Relaxed surfaces of MgCd3Sb8 (C222)

Miller indices refer to the conventional cell with roughly a = 12.2 Å, b = 12.2 Å, c = 5.0 Å. A slab's termination, or an adsorbate's site, needn't be the most stable one. Unless it was free, the lattice is the bulk crystal's, which may come from another functional.

A (100) slab (12 Cd, 4 Mg and 32 Sb atoms), relaxed in r2SCAN+rVV10:
48
Lattice="10.0564 0 0 0 12.237 0 0 0 26.5785" pbc="T T F"
Cd 2.901 5.285 8.397
Mg 0.366 11.443 8.717
Sb 6.706 1.141 8.841
Sb 2.081 1.335 8.877
Sb 5.824 4.822 8.894
Sb 4.609 7.435 8.907
Sb 9.311 7.36 8.876
Sb 3.253 10.933 8.87
Sb 7.806 10.8 8.996
Sb 0.315 4.757 9.057
Cd 1.301 8.952 10.075
Cd 8.587 2.707 10.25
Cd 3.877 3.119 10.391
Cd 6.232 9.094 10.74
Sb 5.6 1.135 11.448
Sb 0.658 1.176 11.397
Sb 3.175 7.285 11.425
Sb 6.9 4.713 11.539
Sb 1.786 4.767 11.543
Sb 8.209 7.253 11.486
Sb 9.369 10.85 11.492
Sb 4.201 10.891 11.539
Mg 5.05 6.072 13.228
Cd 7.49 12.214 13.228
Cd 2.462 0.023 13.35
Mg 0.022 6.165 13.351
Sb 9.229 1.346 15.04
Sb 1.871 7.524 15.039
Sb 6.814 7.47 15.035
Sb 4.341 1.387 15.086
Sb 3.181 4.984 15.093
Sb 0.571 11.102 15.131
Sb 8.203 4.952 15.153
Sb 5.687 11.061 15.182
Cd 1.204 3.143 15.838
Cd 8.906 9.118 16.188
Cd 3.559 9.53 16.328
Cd 6.329 3.285 16.503
Sb 5.343 7.48 17.521
Sb 2.778 1.437 17.582
Sb 8.281 1.304 17.708
Sb 9.637 4.802 17.672
Sb 4.282 4.877 17.702
Sb 0.796 7.415 17.685
Sb 7.109 10.902 17.702
Sb 1.678 11.096 17.738
Mg 5.394 0.794 17.862
Cd 7.929 6.952 18.181

A (100) slab (12 Cd, 4 Mg and 32 Sb atoms), relaxed in r2SCAN+rVV10 with the first 16 atoms held:
48
Lattice="10.0564 0 0 0 12.237 0 0 0 24.8078" pbc="T T F"
Cd 2.514 0 11.519
Cd 7.542 0 11.519
Mg 0 6.118 11.519
Mg 5.028 6.118 11.519
Sb 4.399 1.266 13.31
Sb 9.427 1.266 13.31
Sb 3.136 4.846 13.289
Sb 8.164 4.846 13.289
Sb 1.892 7.391 13.289
Sb 6.92 7.391 13.289
Sb 0.629 10.971 13.31
Sb 5.658 10.971 13.31
Cd 1.267 3.059 14.568
Cd 6.295 3.059 14.568
Cd 3.761 9.178 14.568
Cd 8.789 9.178 14.568
Sb 6.883 1.243 7.287
Sb 0.69 4.906 7.337
Sb 9.376 7.339 7.334
Sb 3.13 11.03 7.342
Sb 8.223 11.027 7.292
Sb 1.836 1.261 7.362
Sb 5.65 4.929 7.41
Sb 4.36 7.389 7.448
Cd 8.791 3.089 8.345
Cd 3.751 3.074 8.437
Cd 1.247 9.156 8.378
Cd 6.335 9.2 8.408
Sb 5.67 1.314 9.844
Sb 0.575 1.313 9.914
Sb 1.898 4.812 9.913
Sb 6.977 4.827 9.931
Sb 8.166 7.44 9.905
Sb 9.432 10.947 9.856
Sb 4.423 10.967 9.855
Sb 3.044 7.442 9.998
Sb 3.054 1.367 15.932
Sb 4.478 4.764 15.913
Sb 5.542 7.368 15.898
Sb 2.041 10.989 15.962
Sb 9.229 4.491 16.054
Sb 6.769 10.489 16.068
Mg 9.414 11.57 16.088
Mg 5.68 0.722 16.235
Sb 8.3 1.815 16.208
Sb 0.794 7.967 16.187
Cd 1.865 5.426 16.393
Cd 8.186 7.072 16.661

A (110) slab (12 Cd, 4 Mg and 32 Sb atoms), relaxed in r2SCAN+rVV10:
48
Lattice="8.6393 0 0 0 10.0564 0 0 0 31.6584" pbc="T T F"
Sb 2.081 4.806 7.45
Sb 2.255 9.004 7.451
Cd 3.689 2.665 7.941
Cd 0.589 1.008 8.061
Sb 3.944 0.314 9.324
Sb 0.401 3.432 9.315
Sb 4.011 5.849 9.279
Sb 0.268 8.026 9.277
Sb 2.175 1.885 11.063
Sb 2.126 6.91 11.142
Cd 4.395 3.81 11.248
Mg 0.008 9.996 11.389
Mg 8.632 5.098 11.684
Sb 6.503 1.887 11.836
Cd 4.163 8.741 11.83
Sb 6.454 6.948 11.869
Sb 4.695 5.578 13.639
Sb 4.71 0.734 13.693
Sb 8.307 3.084 13.664
Sb 8.269 8.203 13.656
Sb 6.514 4.389 15.451
Sb 6.474 9.443 15.468
Cd 4.287 7.548 15.682
Cd 0.034 6.294 15.768
Cd 8.632 1.266 15.89
Cd 4.38 2.52 15.977
Sb 2.192 4.415 16.191
Sb 2.152 9.417 16.207
Sb 3.972 0.55 18.02
Sb 0.397 3.175 18.003
Sb 3.956 5.762 17.965
Sb 0.36 8.113 17.994
Sb 2.213 1.92 19.79
Cd 4.504 3.713 19.828
Sb 2.163 6.915 19.822
Mg 0.035 0.07 19.974
Mg 0.02 4.968 20.27
Cd 4.272 8.838 20.41
Sb 6.541 1.882 20.517
Sb 6.492 6.913 20.596
Sb 4.723 5.342 22.335
Sb 8.265 8.461 22.343
Sb 4.655 0.821 22.379
Sb 8.398 2.998 22.381
Cd 8.077 6.036 23.597
Cd 4.977 7.694 23.717
Sb 6.412 3.976 24.207
Sb 6.586 9.835 24.208

A (311) slab (12 Cd, 4 Mg and 32 Sb atoms), relaxed in r2SCAN+rVV10 with the first 24 atoms held:
48
Lattice="9.996 0 0 -5.0351 12.2644 0 0 0 25.2295" pbc="T T F"
Cd -1.88 5.355 10.251
Cd 0.59 11.499 10.263
Sb 8.743 2.552 10.523
Sb 1.214 8.68 10.505
Sb 4.38 2.812 10.774
Sb -3.156 8.949 10.765
Sb 5.297 5.483 10.907
Sb -2.224 11.621 10.885
Mg 0 0 11.023
Cd 2.48 6.132 11.023
Sb 6.559 1.406 11.917
Sb -0.969 7.553 11.904
Cd 3.096 2.32 13.324
Cd 5.586 8.44 13.312
Sb 6.213 5.637 13.584
Sb -1.315 11.765 13.566
Sb 1.851 5.897 13.835
Sb 4.311 12.033 13.826
Sb 0.282 2.442 13.947
Sb 2.767 8.568 13.968
Mg 7.467 3.085 14.084
Cd -0.049 9.217 14.084
Sb 4.03 4.491 14.978
Sb -3.498 10.638 14.965
Sb 3.595 5.509 6.896
Sb -3.881 11.644 7.025
Sb -0.717 5.812 7.692
Sb 1.74 11.943 7.691
Sb 7.831 2.3 7.826
Sb 0.343 8.427 7.797
Cd 3.417 8.045 8.017
Cd 0.964 1.929 8.061
Cd 5.573 3.962 8.107
Mg -1.9 10.082 8.285
Sb 1.624 4.589 8.739
Sb 4.068 10.698 8.773
Sb 7.772 5.4 16.441
Cd 0.666 5.533 16.438
Mg 5.247 6.646 16.37
Sb 0.234 11.504 16.409
Cd 3.157 11.642 16.424
Cd 2.773 0.514 16.543
Sb 1.021 2.64 16.708
Sb 3.523 8.79 16.723
Sb -0.793 8.973 16.95
Sb 6.727 2.904 17.014
Sb 8.889 1.474 18.129
Sb 1.385 7.631 18.139

A (131) slab (12 Cd, 4 Mg and 32 Sb atoms), relaxed in r2SCAN+rVV10 with the first 24 atoms held:
48
Lattice="9.996 0 0 -4.9139 12.245 0 0 0 25.2434" pbc="T T F"
Sb -1.537 3.933 10.271
Sb -4.006 10.068 10.256
Cd 1.904 5.346 11.149
Cd -0.543 11.481 11.161
Sb 4.723 6.003 11.273
Sb 2.271 12.104 11.279
Sb 6.276 2.54 11.406
Sb 3.806 8.681 11.411
Sb 0.65 2.802 11.673
Sb -1.827 8.934 11.669
Mg 0 0 11.921
Cd -2.457 6.123 11.921
Sb 3.437 0.903 13.322
Sb 0.992 7.013 13.337
Cd 6.9 2.316 14.227
Cd 4.433 8.426 14.215
Sb -0.282 2.939 14.345
Sb -2.744 9.083 14.339
Sb -1.19 5.62 14.472
Sb -3.661 11.761 14.477
Sb 3.18 5.882 14.739
Sb 0.702 12.014 14.735
Mg 2.529 3.08 14.987
Cd 0.072 9.202 14.987
Sb 5.82 0.856 7.098
Sb 3.348 6.993 7.075
Sb 1.169 5.651 8.246
Sb -1.28 11.748 8.258
Sb 5.461 5.823 8.517
Sb 3.039 11.937 8.526
Cd -0.286 1.822 8.69
Sb 2.201 3.121 8.75
Cd -2.755 7.93 8.713
Cd 5.121 2.947 8.804
Mg 2.665 9.069 8.831
Sb -0.264 9.218 8.774
Sb 6.005 3.878 16.477
Sb 3.573 9.973 16.49
Cd 7.865 0.418 17.147
Cd -2.479 10.642 17.132
Cd -0.023 4.427 17.153
Mg 5.162 6.537 17.157
Sb 4.723 0.013 17.429
Sb 2.228 6.116 17.432
Sb 1.224 8.765 17.545
Sb 3.684 2.636 17.554
Sb 7.951 2.926 18.34
Sb 5.563 9.061 18.312

A (221) slab (12 Cd, 4 Mg and 32 Sb atoms), relaxed in r2SCAN+rVV10 with the first 20 atoms held:
48
Lattice="8.6393 0 0 0.0272 13.2577 0 0 0 26.9171" pbc="T T F"
Sb 4.729 6.558 11.002
Sb 3.992 13.19 10.998
Cd 4.36 10.351 11.41
Sb 6.515 4.426 11.546
Sb 2.179 3.963 12.085
Cd 0.041 11.297 12.223
Sb 0.376 1.848 12.638
Sb 8.318 8.467 12.649
Mg 0.027 5.63 13.048
Sb 2.199 12.98 13.174
Sb 6.522 12.491 13.743
Cd 4.347 6.591 13.874
Sb 3.965 3.747 14.275
Sb 4.729 10.372 14.279
Cd 4.333 0.908 14.687
Sb 6.515 8.24 14.822
Sb 2.179 7.777 15.362
Cd 0.014 1.854 15.499
Sb 0.376 5.662 15.914
Sb 8.318 12.282 15.925
Sb 6.488 4.889 7.099
Sb 3.607 9.332 7.269
Sb 4.621 2.809 7.58
Cd 5.088 7.1 8.088
Cd 4.748 11.698 8.128
Sb 2.155 0.077 8.745
Sb 6.182 0.798 8.725
Sb 8.24 4.555 9.272
Sb 0.297 11.335 9.381
Cd 0.382 7.192 9.713
Sb 2.235 9.281 9.741
Mg 0.101 1.737 9.777
Sb 6.519 8.714 10.443
Cd 4.334 2.845 10.482
Mg 0.034 9.383 16.44
Sb 2.171 3.499 16.488
Cd 4.402 10.479 17.149
Sb 6.545 2.948 17.164
Cd 4.696 5.037 17.157
Sb 4.603 0.91 17.522
Sb 3.905 7.659 17.64
Sb 1.898 11.444 18.188
Sb 6.479 12.122 18.172
Mg 0.248 0.521 18.63
Cd 0.716 5.173 18.815
Sb 0.366 9.466 19.374
Sb 7.923 2.93 19.63
Sb 2.176 7.335 19.822
